Relaxed point defects in Cu2ZnSiS4 (I-4)

Each is one defect in a periodic cell, named by the atoms that it adds and removes. Nearby atoms may have rearranged, and its site needn't be the most stable one. Unless it was free, the lattice is the bulk crystal's, which may come from another functional.

Cu in place of one S atom (Cu13S23Si6Zn6, charge -2, atomic moments summing to 0.7 μB), loosely relaxed in r2SCAN:
48
Lattice="2.6313 -7.894 -5.1757 2.6313 7.894 -5.1757 7.894 -2.6313 5.1757" pbc="T T T"
Zn 7.151 0.145 -8.197
Cu 5.245 -2.625 -7.724
S 3.994 -4.025 -6.412
S 6.514 -1.264 -6.37
S 4.139 1.276 -6.446
Si 4.482 -5.893 -5.195
Cu 2.656 -2.67 -5.157
Cu 8.026 -2.536 -5.172
Si 5.284 -0.021 -5.156
Cu 2.684 2.601 -5.181
Si 5.272 5.272 -5.151
Cu 2.9 -7.62 -5.113
S 11.823 -3.995 -3.981
S 4.007 -1.223 -3.932
S 9.339 -1.183 -3.888
S 6.505 1.242 -3.903
S 3.997 4.031 -3.922
S 6.723 -3.775 -3.81
Cu 2.942 -5.907 -3.152
Cu 5.394 -5.433 -3.139
Zn 10.571 -2.638 -2.553
Cu 2.655 -0.017 -2.584
Cu 7.893 0.01 -2.566
Cu 7.85 -5.197 -2.467
Zn 5.349 -2.552 -2.529
Zn 5.153 2.584 -2.48
S 9.091 -9.17 -1.291
S 6.67 3.888 -1.25
S 6.695 -6.687 -1.184
S 3.871 -3.833 -1.215
S 1.387 -1.41 -1.239
S 3.757 1.339 -1.159
S 9.133 1.376 -1.21
S 9.182 -3.858 -1.139
S 6.672 -1.283 -1.094
Cu 5.263 -5.275 -0.078
Si 7.967 -7.884 0.004
Si 7.912 -2.603 0.048
Si 7.894 2.657 0.014
Cu 5.156 0.015 0.066
S 6.585 1.472 1.233
S 9.339 -6.816 1.302
S 6.66 -3.879 1.258
S 9.168 -1.38 1.271
S 3.711 -1.3 1.328
Cu 5.198 -2.598 2.517
Zn 7.977 -5.35 2.571
Zn 7.853 0.087 2.572

Cu in place of one S atom (Cu13S23Si6Zn6, charge -4, atomic moments summing to 0.6 μB), loosely relaxed in r2SCAN:
48
Lattice="2.6313 -7.894 -5.1757 2.6313 7.894 -5.1757 7.894 -2.6313 5.1757" pbc="T T T"
Zn 7.029 0.158 -8.26
Cu 5.228 -2.615 -7.752
S 3.997 -3.943 -6.428
S 6.526 -1.283 -6.373
S 4.092 1.265 -6.369
Cu 2.664 -2.653 -5.173
Cu 8.033 -2.553 -5.156
Si 5.307 -0.048 -5.165
Cu 2.667 2.639 -5.136
Cu 2.739 -7.683 -4.969
Si 4.338 -6.017 -4.905
S 11.782 -4.017 -4.012
S 6.6 1.229 -4.006
S 4.025 -1.219 -3.921
S 9.371 -1.198 -3.885
S 4.022 4.064 -3.927
S 6.741 -3.813 -3.816
Cu 2.784 -5.9 -3.08
Cu 5.377 -5.448 -2.994
Zn 10.604 -2.65 -2.552
Zn 5.357 -2.598 -2.562
Cu 2.684 0.02 -2.555
Cu 7.908 0.001 -2.582
Zn 5.245 2.532 -2.588
Cu 7.883 -5.227 -2.48
S 9.113 -9.155 -1.282
S 3.914 1.374 -1.279
S 6.685 3.891 -1.278
S 6.726 -6.724 -1.204
S 3.842 -3.823 -1.241
S 1.385 -1.371 -1.237
S 9.127 1.384 -1.216
S 9.186 -3.852 -1.142
S 6.688 -1.299 -1.127
Cu 5.318 -5.247 -0.193
Si 7.997 -7.869 0.026
Si 2.651 -2.583 0.021
Si 7.929 -2.585 0.036
Cu 5.135 -0.01 -0.014
Si 7.847 2.637 0.011
S 6.659 -3.859 1.226
S 6.567 1.416 1.21
S 9.289 -6.735 1.322
S 9.158 -1.372 1.288
S 3.76 -1.318 1.311
Cu 5.226 -2.585 2.516
Zn 7.963 -5.302 2.581
Zn 7.887 0.144 2.631

Cu in place of one Si atom (Cu13S24Si5Zn6, charge -3), relaxed in r2SCAN:
48
Lattice="2.6313 -7.894 -5.1757 2.6313 7.894 -5.1757 7.894 -2.6313 5.1757" pbc="T T T"
Cu 5.236 0.007 -10.3
Cu 5.296 -2.66 -7.787
Zn 7.849 -0.1 -7.752
S 6.529 -1.334 -6.497
S 3.989 1.332 -6.481
S 4.027 -4.007 -6.418
Si 5.265 -5.262 -5.182
Cu 7.843 -2.628 -5.244
Cu 5.266 -0.001 -5.157
Si 10.467 0.003 -5.181
Cu 2.662 2.591 -5.211
Si 5.272 5.204 -5.175
Cu 2.651 -2.62 -5.133
Cu 7.907 2.61 -5.09
S 9.214 -1.237 -3.985
S 4.007 -6.472 -3.942
S 6.512 -4.029 -3.945
S 11.764 -4.043 -3.898
S 3.908 -1.278 -3.872
S 6.622 1.257 -3.865
S 4.028 3.989 -3.945
Cu 2.585 -5.242 -2.615
Cu 7.885 -5.246 -2.591
Zn 5.161 -2.596 -2.621
Zn 10.545 -2.517 -2.554
Cu 2.604 -0.043 -2.553
Cu 7.931 0.024 -2.557
Zn 5.373 2.584 -2.626
Zn 10.539 2.611 -2.574
S 6.65 -6.637 -1.27
S 3.852 1.39 -1.251
S 9.106 -9.152 -1.227
S 3.871 -3.936 -1.218
S 9.128 -3.883 -1.243
S 1.377 -1.394 -1.17
S 6.696 -1.397 -1.245
S 9.151 1.381 -1.178
S 6.684 3.908 -1.197
Si 7.918 -2.631 -0.001
Cu 5.287 0.007 -0.047
Si 7.912 2.651 0.006
S 9.118 -6.652 1.177
S 6.663 -3.854 1.24
S 3.925 -1.415 1.174
S 9.163 -1.398 1.248
S 6.627 1.409 1.225
Cu 5.259 -2.636 2.575
Zn 7.891 -0.004 2.591

Cu in place of one Si atom (Cu13S24Si5Zn6, charge -2, atomic moments summing to 0.9 μB), relaxed in r2SCAN:
48
Lattice="2.6313 -7.894 -5.1757 2.6313 7.894 -5.1757 7.894 -2.6313 5.1757" pbc="T T T"
Cu 5.243 0.006 -10.303
Cu 5.295 -2.667 -7.804
Zn 7.86 -0.085 -7.757
S 6.506 -1.323 -6.513
S 4.023 1.304 -6.486
S 4.029 -4.004 -6.415
Si 5.268 -5.257 -5.181
Cu 7.832 -2.612 -5.246
Si 10.479 0 -5.187
Cu 2.674 2.579 -5.227
Si 5.271 5.215 -5.174
Cu 2.639 -2.626 -5.137
Cu 5.281 -0.006 -5.144
Cu 7.906 2.62 -5.102
S 9.215 -1.235 -3.978
S 4.014 -6.475 -3.942
S 6.507 -4.016 -3.94
S 11.768 -4.047 -3.909
S 3.897 -1.281 -3.872
S 6.622 1.283 -3.859
S 4.026 3.981 -3.949
Cu 2.588 -5.249 -2.621
Cu 7.879 -5.242 -2.595
Zn 5.163 -2.593 -2.608
Zn 10.544 -2.542 -2.566
Cu 7.923 0.026 -2.562
Zn 5.358 2.597 -2.597
Zn 10.537 2.62 -2.573
Cu 2.605 -0.038 -2.549
S 6.652 -6.636 -1.263
S 9.111 -9.157 -1.226
S 3.868 -3.935 -1.216
S 9.13 -3.885 -1.248
S 1.376 -1.391 -1.172
S 6.691 -1.394 -1.244
S 3.852 1.387 -1.247
S 9.148 1.374 -1.186
S 6.682 3.916 -1.194
Si 7.918 -2.632 -0.002
Cu 5.281 0 -0.042
Si 7.901 2.641 0.015
S 9.121 -6.661 1.194
S 6.664 -3.853 1.239
S 3.92 -1.415 1.188
S 9.168 -1.4 1.246
S 6.62 1.402 1.229
Cu 5.264 -2.638 2.573
Zn 7.893 -0.004 2.594

Zn in place of one S atom (Cu12S23Si6Zn7, charge -2), relaxed in r2SCAN:
48
Lattice="2.6313 -7.894 -5.1757 2.6313 7.894 -5.1757 7.894 -2.6313 5.1757" pbc="T T T"
Cu 5.326 -2.536 -7.807
Cu 5.479 2.377 -7.456
Zn 7.351 0.805 -7.213
S 4.106 -3.925 -6.502
S 6.511 -1.26 -6.335
S 3.965 1.187 -6.261
Si 5.293 -5.304 -5.21
Cu 2.67 -2.716 -5.158
Cu 8 -2.599 -5.165
Cu 7.883 2.568 -5.221
Si 5.234 -0.099 -5.1
Zn 3.753 -6.682 -4.167
S 11.731 -4.086 -3.993
S 6.643 -3.982 -3.997
S 4.008 4.096 -3.997
S 3.981 -1.298 -3.861
S 9.362 -1.239 -3.926
S 6.545 1.179 -3.94
Zn 5.303 2.697 -2.682
Cu 7.923 -5.258 -2.624
Zn 5.325 -2.734 -2.606
Zn 10.576 -2.678 -2.574
Cu 2.643 0.027 -2.569
Cu 7.929 -0.042 -2.597
S 9.096 -9.211 -1.382
S 3.962 1.429 -1.366
S 1.331 -1.371 -1.329
S 9.129 1.37 -1.27
S 6.708 3.924 -1.311
S 9.156 -3.925 -1.197
S 3.862 -3.799 -1.166
S 6.683 -1.399 -1.235
S 6.859 -6.63 -1.135
Cu 10.311 5.093 -0.19
Si 8.052 -7.957 0.014
Si 7.904 -2.654 0
Si 2.622 -2.48 -0.002
Cu 5.189 -0.046 -0.036
Cu 10.487 0.046 0.037
Si 7.848 2.607 -0.04
S 6.626 -3.875 1.221
S 9.141 -1.41 1.239
S 6.589 1.346 1.171
S 9.367 -6.845 1.333
S 3.671 -1.161 1.269
Cu 5.14 -2.503 2.358
Zn 7.965 -5.353 2.493
Zn 7.923 0.053 2.605

Zn in place of one S atom (Cu12S23Si6Zn7, charge -4), loosely relaxed in r2SCAN:
48
Lattice="2.6313 -7.894 -5.1757 2.6313 7.894 -5.1757 7.894 -2.6313 5.1757" pbc="T T T"
Cu 5.167 0.137 -10.162
Cu 5.135 -2.357 -7.575
Cu 4.861 3.292 -6.904
S 4.012 -3.905 -6.431
S 6.518 -1.066 -6.376
S 3.943 1.282 -6.194
Si 4.854 4.977 -5.408
Cu 8.012 -2.42 -5.281
Cu 8.036 2.43 -5.227
Cu 2.674 -2.637 -5.126
Si 5.276 -0.015 -5.089
Si 5.317 -5.46 -4.96
Cu 2.552 2.718 -5.002
S 6.836 -3.984 -4.162
S 11.664 -4.002 -3.953
S 9.351 -1.175 -3.904
S 6.524 1.3 -3.904
S 4.041 -1.27 -3.826
S 3.753 4.16 -3.696
Zn 5.787 -7.592 -3.467
Zn 3.668 -6.403 -3.478
Zn 5.412 -2.878 -2.755
Cu 7.964 -5.263 -2.62
Cu 2.559 -0.057 -2.561
Cu 7.891 0.025 -2.578
Zn 5.173 2.717 -2.623
Zn 10.558 -2.581 -2.514
S 4.437 -4.746 -1.955
S 3.882 1.355 -1.361
S 9.151 -9.184 -1.279
S 6.678 -1.461 -1.31
S 6.704 3.919 -1.311
S 6.855 -6.766 -1.234
S 9.164 -3.915 -1.197
S 9.104 1.402 -1.215
S 1.18 -1.185 -1.137
Cu 5.13 -0.108 -0.103
Si 8.048 -7.883 0.039
Si 7.877 -2.674 -0.023
Si 7.818 2.633 -0.003
S 3.843 -1.832 0.831
S 6.563 1.299 1.126
S 6.612 -3.93 1.157
S 9.067 -1.442 1.261
S 9.261 -6.663 1.363
Cu 5.25 -2.59 2.464
Zn 7.93 -5.198 2.614
Zn 7.912 0.111 2.643

Zn in place of one S atom (Cu12S23Si6Zn7, charge -1, atomic moments summing to 0.6 μB), relaxed in r2SCAN:
48
Lattice="2.6313 -7.894 -5.1757 2.6313 7.894 -5.1757 7.894 -2.6313 5.1757" pbc="T T T"
Cu 5.35 -2.517 -7.826
Cu 5.431 2.377 -7.497
Zn 7.298 0.735 -7.205
S 4.097 -3.89 -6.54
S 6.5 -1.276 -6.311
S 3.955 1.182 -6.26
Si 5.285 -5.274 -5.32
Cu 2.661 -2.715 -5.159
Cu 7.982 -2.632 -5.155
Cu 7.909 2.58 -5.205
Si 5.216 -0.104 -5.087
Zn 3.825 -6.632 -4.183
S 11.734 -4.066 -3.971
S 6.585 -4.032 -4.018
S 6.545 1.173 -3.951
S 4.024 4.087 -3.988
S 3.969 -1.309 -3.858
S 9.33 -1.243 -3.922
Zn 5.335 2.697 -2.684
Cu 7.911 -5.258 -2.645
Zn 5.321 -2.737 -2.606
Zn 10.537 -2.679 -2.55
Cu 2.653 0.043 -2.585
Cu 7.918 -0.033 -2.585
S 3.979 1.427 -1.382
S 9.133 -9.144 -1.32
S 1.398 -1.359 -1.293
S 9.139 1.373 -1.265
S 6.718 3.931 -1.295
S 6.805 -6.633 -1.175
S 9.131 -3.944 -1.198
S 3.871 -3.848 -1.181
S 6.676 -1.406 -1.238
Cu 10.307 5.072 -0.219
Si 7.988 -7.929 0.032
Si 7.898 -2.655 0.002
Si 2.664 -2.522 0.021
Cu 5.198 -0.045 -0.039
Cu 10.488 0.043 0.046
Si 7.867 2.615 -0.045
S 6.635 -3.874 1.244
S 9.134 -1.409 1.241
S 6.596 1.372 1.154
S 9.334 -6.831 1.329
S 3.73 -1.212 1.279
Cu 5.204 -2.509 2.44
Zn 7.974 -5.321 2.527
Zn 7.922 0.08 2.567

Zn in place of one S atom (Cu12S23Si6Zn7, charge -3, atomic moments summing to 0.6 μB), loosely relaxed in r2SCAN:
48
Lattice="2.6313 -7.894 -5.1757 2.6313 7.894 -5.1757 7.894 -2.6313 5.1757" pbc="T T T"
Cu 5.122 -2.47 -7.486
Cu 4.84 3.359 -6.909
S 6.515 -1.058 -6.44
S 4.068 -4.065 -6.3
S 3.956 1.303 -6.234
Si 4.843 5.034 -5.38
Cu 7.998 -2.408 -5.332
Cu 2.701 -2.658 -5.139
Si 5.285 0.005 -5.129
Si 5.463 -5.51 -4.955
Cu 13.009 -2.521 -4.96
Cu 2.572 2.714 -5.023
S 6.862 -3.978 -4.167
S 11.678 -4.07 -3.891
S 4.061 -1.262 -3.866
S 9.326 -1.178 -3.927
S 6.539 1.301 -3.936
S 3.761 4.141 -3.691
Zn 3.523 -6.335 -3.476
Zn 5.739 -7.504 -3.419
Zn 5.42 -2.855 -2.777
Cu 7.978 -5.257 -2.62
Cu 2.581 -0.075 -2.567
Cu 7.879 0.025 -2.587
Zn 5.214 2.713 -2.642
Zn 10.556 -2.569 -2.538
S 4.412 -4.709 -1.996
S 3.939 1.321 -1.376
S 9.127 -9.201 -1.261
S 6.812 -6.748 -1.285
S 6.68 -1.468 -1.316
S 6.724 3.902 -1.298
S 9.182 -3.916 -1.201
S 9.108 1.387 -1.221
S 1.164 -1.159 -1.132
Cu 5.375 -5.427 -0.084
Cu 5.179 -0.122 -0.068
Si 8.004 -7.885 0.012
Si 7.884 -2.679 -0.026
Si 7.836 2.611 0.006
S 3.786 -1.699 0.935
S 6.581 -3.912 1.141
S 6.61 1.281 1.174
S 9.203 -6.639 1.33
S 9.095 -1.457 1.251
Cu 5.235 -2.577 2.458
Zn 7.893 -5.169 2.621
Zn 7.949 0.034 2.671

Zn in place of one Si atom (Cu12S24Si5Zn7, charge -2), loosely relaxed in r2SCAN:
48
Lattice="2.6313 -7.894 -5.1757 2.6313 7.894 -5.1757 7.894 -2.6313 5.1757" pbc="T T T"
Cu 5.242 0.006 -10.312
Cu 5.272 -2.663 -7.794
Zn 7.871 -0.08 -7.759
S 6.554 -1.359 -6.503
S 3.962 1.352 -6.497
S 4.026 -4.009 -6.416
Si 5.262 -5.264 -5.181
Cu 2.632 -2.635 -5.154
Cu 7.87 -2.645 -5.21
Zn 5.258 -0.007 -5.167
Si 10.48 0.001 -5.183
Cu 2.638 2.608 -5.187
Si 5.269 5.216 -5.176
Cu 7.918 2.625 -5.121
S 9.22 -1.23 -3.977
S 4.009 -6.484 -3.94
S 6.516 -4.037 -3.943
S 11.77 -4.04 -3.912
S 3.892 -1.308 -3.85
S 6.629 1.288 -3.852
S 4.019 3.997 -3.947
Cu 7.891 -5.253 -2.593
Cu 2.608 -5.238 -2.623
Zn 5.2 -2.617 -2.603
Zn 10.535 -2.549 -2.58
Cu 7.93 0.013 -2.555
Zn 5.344 2.612 -2.605
Zn 10.533 2.618 -2.573
Cu 2.603 -0.019 -2.545
S 6.654 -6.636 -1.264
S 9.109 -9.153 -1.227
S 3.869 -3.929 -1.223
S 9.129 -3.883 -1.248
S 1.381 -1.391 -1.18
S 6.691 -1.392 -1.243
S 3.859 1.39 -1.247
S 9.144 1.381 -1.187
S 6.687 3.908 -1.203
Si 7.915 -2.633 -0.002
Cu 5.283 0.003 -0.039
Si 7.906 2.645 0.006
S 9.119 -6.656 1.191
S 6.659 -3.852 1.24
S 3.921 -1.415 1.184
S 9.159 -1.402 1.248
S 6.626 1.405 1.223
Cu 5.261 -2.632 2.576
Zn 7.886 -0.003 2.59

Zn in place of one Si atom (Cu12S24Si5Zn7, charge -1, atomic moments summing to 0.9 μB), relaxed in r2SCAN:
48
Lattice="2.6313 -7.894 -5.1757 2.6313 7.894 -5.1757 7.894 -2.6313 5.1757" pbc="T T T"
Cu 5.248 0.002 -10.311
Cu 5.282 -2.663 -7.804
Zn 7.881 -0.073 -7.766
S 6.556 -1.359 -6.508
S 3.973 1.35 -6.496
S 4.029 -3.999 -6.41
Si 5.263 -5.263 -5.18
Cu 2.621 -2.633 -5.152
Cu 7.866 -2.646 -5.216
Si 10.488 -0.004 -5.191
Si 5.269 5.225 -5.168
Zn 5.273 -0.014 -5.147
Cu 7.905 2.632 -5.134
S 9.215 -1.232 -3.977
S 4.009 -6.482 -3.939
S 6.513 -4.026 -3.939
S 11.773 -4.041 -3.912
S 3.894 -1.308 -3.855
S 6.635 1.302 -3.851
S 4.019 3.984 -3.948
Cu 2.598 -5.24 -2.63
Cu 7.885 -5.249 -2.597
Zn 5.199 -2.618 -2.59
Zn 10.533 -2.561 -2.575
Cu 2.601 -0.026 -2.554
Cu 7.932 0.019 -2.566
Zn 5.331 2.606 -2.58
Zn 10.534 2.627 -2.574
S 6.655 -6.633 -1.26
S 9.113 -9.161 -1.228
S 3.861 -3.931 -1.22
S 9.13 -3.888 -1.25
S 1.381 -1.389 -1.18
S 6.695 -1.388 -1.244
S 3.852 1.379 -1.243
S 9.137 1.386 -1.195
S 6.69 3.909 -1.209
Si 7.921 -2.634 0.001
Cu 5.284 -0.002 -0.039
Cu 10.527 -0.021 -0.031
Si 7.895 2.644 0.019
S 9.12 -6.659 1.198
S 6.659 -3.852 1.234
S 3.923 -1.414 1.188
S 9.163 -1.397 1.25
S 6.622 1.4 1.228
Cu 5.266 -2.636 2.568
Zn 7.888 0.001 2.6

Si in place of one S atom (Cu12S23Si7Zn6, charge -2), relaxed in r2SCAN:
48
Lattice="2.6313 -7.894 -5.1757 2.6313 7.894 -5.1757 7.894 -2.6313 5.1757" pbc="T T T"
Cu 5.296 -2.558 -7.785
Cu 5.222 2.671 -7.721
S 4.084 -3.946 -6.47
S 6.535 -1.261 -6.371
S 4.008 1.255 -6.337
Cu 2.67 -2.662 -5.192
Si 5.282 -0.029 -5.177
Si 5.166 -5.339 -5.107
Cu 7.932 -2.627 -5.139
Cu 2.624 2.654 -5.131
S 6.569 -4.028 -3.976
S 11.773 -4.043 -3.99
S 6.54 1.228 -3.951
S 4.014 4.072 -3.954
Si 3.782 -6.544 -3.887
S 4.01 -1.237 -3.93
S 9.306 -1.224 -3.933
Zn 5.239 -7.782 -2.695
Cu 7.883 -5.256 -2.585
Zn 5.279 -2.708 -2.628
Zn 10.579 -2.629 -2.589
Cu 2.655 0.018 -2.578
Cu 7.899 -0.011 -2.599
Zn 5.255 2.633 -2.606
Zn 10.51 2.631 -2.587
Cu 7.901 5.235 -2.607
S 9.085 -9.148 -1.277
S 1.413 -1.391 -1.273
S 3.89 1.402 -1.274
S 6.694 -6.648 -1.216
S 3.847 -3.89 -1.231
S 9.144 -3.887 -1.234
S 6.668 -1.39 -1.25
S 9.111 1.363 -1.226
S 6.676 3.886 -1.244
Si 7.925 -7.874 -0.001
Cu 5.273 -5.272 -0.028
Si 2.662 -2.602 -0.008
Si 7.905 -2.629 -0.011
Cu 5.229 -0.004 -0.04
Si 7.863 2.612 0.013
S 9.144 -6.627 1.248
S 6.635 -3.858 1.207
S 3.93 -1.42 1.232
S 6.604 1.373 1.224
S 9.134 -1.403 1.252
Zn 7.907 0.038 2.648
Cu 7.884 -2.659 5.131

Si in place of one Cu atom (Cu11S24Si7Zn6, charge +3), loosely relaxed in r2SCAN:
48
Lattice="2.6313 -7.894 -5.1757 2.6313 7.894 -5.1757 7.894 -2.6313 5.1757" pbc="T T T"
Cu 5.255 0.008 -10.296
Cu 5.242 -2.651 -7.762
Si 5.26 2.633 -7.759
Zn 7.994 -0.1 -7.654
S 4.071 1.326 -6.495
S 3.997 -3.98 -6.4
S 6.491 -1.296 -6.407
Si 5.288 -5.162 -5.214
Cu 7.918 -2.661 -5.176
Si 10.527 -0.122 -5.22
Cu 2.647 -2.615 -5.14
Si 5.372 -0.009 -5.14
Si 5.143 5.281 -5.112
S 3.99 -1.146 -3.973
S 11.795 -4.061 -3.947
S 6.548 -4.039 -3.921
S 9.236 -1.218 -3.941
S 6.546 1.276 -3.94
S 3.957 3.987 -3.929
S 3.946 -6.454 -3.837
Zn 10.449 -2.709 -2.693
Zn 5.323 -2.549 -2.697
Cu 7.946 -5.262 -2.59
Cu 2.615 0.04 -2.596
Cu 7.859 0.006 -2.581
Zn 5.245 2.619 -2.524
Zn 10.439 2.741 -2.491
S 9.17 -9.196 -1.258
S 3.814 -3.943 -1.32
S 9.109 1.359 -1.254
S 6.748 -6.637 -1.209
S 9.153 -3.904 -1.22
S 6.641 -1.374 -1.238
S 1.402 -1.32 -1.214
S 3.801 1.359 -1.181
S 6.675 3.891 -1.241
Cu 5.276 -5.285 -0.038
Si 7.896 -2.63 -0.026
Cu 5.258 0.004 0.009
Cu 10.509 0.001 -0.038
Si 7.881 2.614 -0.009
S 6.621 -3.878 1.181
S 3.897 -1.446 1.198
S 9.17 -1.404 1.194
S 6.621 1.394 1.218
S 9.231 -6.702 1.316
Zn 7.908 0.004 2.532
Cu 5.278 -2.658 2.572

Si in place of one Cu atom (Cu11S24Si7Zn6, charge +2, atomic moments summing to 0.7 μB), loosely relaxed in r2SCAN:
48
Lattice="2.6313 -7.894 -5.1757 2.6313 7.894 -5.1757 7.894 -2.6313 5.1757" pbc="T T T"
Cu 5.259 0.014 -10.322
Cu 5.25 -2.631 -7.769
Si 5.217 2.568 -7.774
Zn 7.948 -0.064 -7.702
S 4.03 -3.994 -6.415
S 6.482 -1.276 -6.407
S 3.953 1.217 -6.318
Si 5.33 -5.211 -5.246
Cu 2.667 -2.613 -5.166
Cu 7.918 -2.633 -5.177
Si 10.507 -0.055 -5.209
Si 5.309 -0.041 -5.119
Si 5.187 5.295 -5.133
S 4.07 -6.506 -3.977
S 6.562 -4.044 -3.949
S 11.792 -4.037 -3.946
S 4.002 -1.225 -3.914
S 9.254 -1.213 -3.934
S 6.543 1.24 -3.948
S 3.985 4.022 -3.928
Cu 7.925 -5.272 -2.597
Zn 10.468 -2.692 -2.641
Zn 5.333 -2.616 -2.64
Cu 2.631 0.021 -2.592
Cu 7.879 0.008 -2.579
Zn 5.287 2.633 -2.575
Zn 10.456 2.709 -2.535
S 3.822 -3.896 -1.268
S 3.876 1.363 -1.25
S 9.14 -9.162 -1.238
S 6.694 -6.628 -1.233
S 9.131 -3.914 -1.223
S 6.662 -1.375 -1.235
S 1.398 -1.337 -1.232
S 9.116 1.371 -1.242
S 6.678 3.903 -1.239
Cu 5.256 -5.274 -0.036
Si 7.894 -2.637 -0.012
Cu 5.272 0.004 0
Cu 10.478 0.026 0.027
Si 7.886 2.63 -0.006
S 9.156 -6.618 1.228
S 6.603 -3.865 1.197
S 3.903 -1.418 1.21
S 9.148 -1.418 1.235
S 6.633 1.398 1.221
Cu 5.273 -2.632 2.582
Zn 7.896 0.006 2.563

Si in place of one Zn atom (Cu12S24Si7Zn5, charge +2), relaxed in r2SCAN:
48
Lattice="2.6313 -7.894 -5.1757 2.6313 7.894 -5.1757 7.894 -2.6313 5.1757" pbc="T T T"
Cu 5.249 -2.617 -7.76
S 4.011 -3.988 -6.436
S 6.483 -1.213 -6.409
S 4.026 1.291 -6.415
Si 5.245 -5.18 -5.181
Cu 7.882 -2.637 -5.223
Si 5.177 -0.022 -5.198
Si 10.5 -0.005 -5.172
Cu 2.646 2.609 -5.111
Cu 7.898 2.638 -5.116
S 4.034 -6.492 -4.012
S 6.554 -4.03 -3.96
S 11.761 -4.028 -3.974
S 9.21 -1.235 -3.964
S 3.991 -1.262 -3.938
S 6.461 1.296 -3.851
S 4.072 3.977 -3.838
Zn 5.274 -7.85 -2.592
Cu 2.656 -5.288 -2.627
Cu 7.88 -5.262 -2.563
Zn 5.292 -2.646 -2.576
Zn 10.488 -2.615 -2.59
Cu 2.651 -0.025 -2.584
Cu 7.912 0.027 -2.568
Si 5.275 2.629 -2.594
Cu 7.858 5.265 -2.613
S 3.943 1.438 -1.34
S 6.602 3.822 -1.331
S 9.072 -9.183 -1.228
S 6.64 -6.613 -1.204
S 3.878 -3.931 -1.235
S 9.125 -3.895 -1.232
S 1.428 -1.392 -1.198
S 6.684 -1.377 -1.236
S 9.173 1.356 -1.216
Cu 10.496 -5.276 0.004
Si 2.724 -2.617 -0.025
Si 7.903 -2.643 0.007
Cu 5.292 0.015 -0.044
Si 7.917 2.546 0.028
S 9.156 -6.696 1.233
S 3.92 -1.362 1.217
S 6.604 1.396 1.244
S 6.64 -3.855 1.256
S 9.154 -1.42 1.265
Zn 7.932 -5.261 2.568
Zn 7.853 -0.047 2.605
Cu 7.887 -2.628 5.166

Si in place of one Zn atom (Cu12S24Si7Zn5, charge +1, atomic moments summing to 0.6 μB), relaxed in r2SCAN:
48
Lattice="2.6313 -7.894 -5.1757 2.6313 7.894 -5.1757 7.894 -2.6313 5.1757" pbc="T T T"
Cu 5.286 -2.632 -7.757
S 4.062 -4.023 -6.419
S 6.5 -1.247 -6.388
S 4.045 1.265 -6.416
Cu 2.639 -2.659 -5.182
Cu 7.909 -2.671 -5.204
Cu 13.142 -2.629 -5.182
Si 5.229 -0.01 -5.179
Si 10.503 -0.003 -5.179
Cu 2.657 2.626 -5.166
Si 5.254 -5.267 -5.149
Cu 7.87 2.648 -5.14
S 9.233 -1.237 -3.953
S 4.004 4.098 -4.018
S 3.983 -6.496 -3.948
S 6.544 -4.056 -3.946
S 11.793 -4.035 -3.94
S 4.001 -1.244 -3.947
S 6.474 1.285 -3.873
Zn 5.256 -7.881 -2.587
Cu 2.631 -5.253 -2.6
Cu 7.892 -5.271 -2.563
Zn 5.29 -2.64 -2.594
Zn 10.508 -2.629 -2.588
Cu 2.667 0.034 -2.628
Cu 7.896 0.032 -2.588
Si 5.159 2.64 -2.559
Cu 7.855 5.245 -2.604
S 3.861 -3.882 -1.254
S 1.409 -1.31 -1.279
S 6.659 3.816 -1.269
S 9.081 -9.174 -1.236
S 6.637 -6.62 -1.214
S 9.133 -3.902 -1.225
S 6.687 -1.377 -1.244
S 3.883 1.285 -1.164
S 9.159 1.367 -1.24
Si 2.649 -2.567 -0.077
Si 7.909 -2.635 -0.004
Cu 5.328 -0.042 0.043
Si 7.936 2.582 0.024
S 9.149 -6.679 1.222
S 6.633 -3.848 1.23
S 3.884 -1.397 1.231
S 9.16 -1.388 1.226
S 6.645 1.404 1.258
Zn 7.916 -5.248 2.566
Zn 7.884 -0.03 2.614
